Relaxed crystal structures

UCo2Ge2 (I4/mmm), relaxed in r2SCAN:
{"group": "I4/mmm", "cell": {"a": 4.116, "c": 9.454}, "sites": [["U", "2a", 0, 0, 0], ["Co", "4d", 0, 0.5, 0.25], ["Ge", "4e", 0, 0, 0.3677]]}
